Relaxed structures: Aem2 Ta3S2(010) on F-43m ZnS(110)

1 cell of Ta3S2(010) on 2 of ZnS(110), with [001] along [001]; the film is strained by +1.6% and −4.4% in the plane and +1.7% along its normal. The learned potential PET-MAD placed the film on the substrate, for up to three pairs of terminations. DFT then relaxed up to 6 Å on each side of the interface, with the rest of the substrate held and the rest of the film rigid, and the same atoms of each slab alone.

The interface (36 S, 24 Ta and 20 Zn atoms), relaxed in r2SCAN+rVV10:
80
Lattice="0 5.3705 0 -7.595 0 0 0 0 50.4" pbc="T T F"
S -3.799 4.121 7.198
S -0.002 4.121 7.198
Zn -5.699 3.067 7.763
Zn -1.902 3.067 7.763
Zn -7.593 5.366 9.138
Zn -3.796 5.366 9.138
S -5.695 1.343 9.239
S -1.898 1.343 9.239
Zn -5.695 2.696 11.146
Zn -1.898 2.696 11.146
S -7.594 4.047 11.096
S -3.796 4.047 11.096
Zn -3.798 0 13.016
Zn 0 0 13.016
S -5.696 1.343 13.016
S -1.899 1.343 13.016
Zn -5.696 2.685 14.915
Zn -1.899 2.685 14.915
S -3.798 4.028 14.915
S 0 4.028 14.915
Zn -3.798 0 16.814
Zn 0 0 16.814
S -5.696 1.343 16.814
S -1.899 1.343 16.814
Zn -5.696 2.685 18.712
Zn -1.899 2.685 18.712
S -3.798 4.028 18.712
S 0 4.028 18.712
Zn -3.784 0.021 20.581
Zn -0.003 0.006 20.59
S -5.695 1.35 20.609
S -1.889 1.365 20.63
Zn -5.683 2.702 22.53
S -7.594 4.031 22.503
S -3.775 4.016 22.466
Zn -1.89 2.662 22.603
Zn -3.786 0.312 23.998
Zn -7.577 0.381 23.999
S -1.907 1.411 24.548
S -5.656 1.457 24.451
S -4.998 4.664 27.112
S -7.402 1.998 27.17
Ta -5.407 1.347 28.418
S -3.068 1.963 28.441
Ta -6.958 4.032 28.436
S -1.702 4.654 28.441
Ta -0.733 1.359 29.38
Ta -4.042 4.038 29.367
Ta -6.162 0.009 30.848
Ta -3.569 1.431 30.82
Ta -1.201 4.115 30.823
Ta -6.194 2.694 30.854
Ta -0.731 1.346 32.275
Ta -4.025 4.022 32.282
S -3.066 1.935 33.172
S -1.725 4.646 33.167
Ta -5.412 1.33 33.3
Ta -6.979 4.039 33.293
S -7.484 1.962 34.48
S -4.885 4.639 34.481
S -4.889 1.95 35.943
S -7.488 4.644 35.947
Ta -6.984 1.349 37.133
Ta -5.418 4.009 37.127
S -3.069 4.62 37.247
S -1.726 1.965 37.255
Ta -4.027 1.336 38.141
Ta -0.736 4.032 38.154
Ta -6.199 0.048 39.563
Ta -1.218 1.413 39.592
Ta -6.166 2.73 39.565
Ta -3.562 4.102 39.59
Ta -4.008 1.351 41.024
Ta -0.757 4.036 41.033
Ta -6.944 1.343 41.964
S -1.682 1.923 41.975
Ta -5.419 4.027 41.966
S -3.088 4.611 41.973
S -4.99 1.991 43.273
S -7.371 4.678 43.276

The strained slab of Aem2 Ta3S2(010) alone (16 S and 24 Ta atoms), relaxed in r2SCAN+rVV10:
40
Lattice="0 5.3705 0 -7.595 0 0 0 0 30.24" pbc="T T F"
S -7.357 2.001 7.028
S -4.988 4.685 7.029
Ta -5.4 1.351 8.335
Ta -6.946 4.037 8.334
S -3.058 1.969 8.356
S -1.693 4.652 8.355
Ta -0.714 1.358 9.274
Ta -4.037 4.043 9.276
Ta -3.562 1.43 10.73
Ta -1.194 4.118 10.729
Ta -6.157 0.01 10.757
Ta -6.19 2.696 10.76
Ta -0.725 1.347 12.182
Ta -4.019 4.023 12.189
S -3.059 1.936 13.079
S -1.718 4.647 13.074
Ta -5.406 1.331 13.208
Ta -6.972 4.04 13.2
S -7.477 1.962 14.388
S -4.878 4.64 14.388
S -4.883 1.951 15.851
S -7.481 4.645 15.854
Ta -6.977 1.35 17.04
Ta -5.411 4.01 17.034
S -1.719 1.966 17.162
S -3.063 4.621 17.155
Ta -4.021 1.337 18.049
Ta -0.729 4.032 18.062
Ta -6.192 0.048 19.471
Ta -1.211 1.414 19.499
Ta -6.16 2.731 19.472
Ta -3.556 4.103 19.497
Ta -4.001 1.352 20.931
Ta -0.75 4.037 20.94
Ta -6.937 1.344 21.871
S -1.676 1.924 21.883
Ta -5.412 4.028 21.873
S -3.081 4.612 21.88
S -4.983 1.992 23.181
S -7.364 4.679 23.183
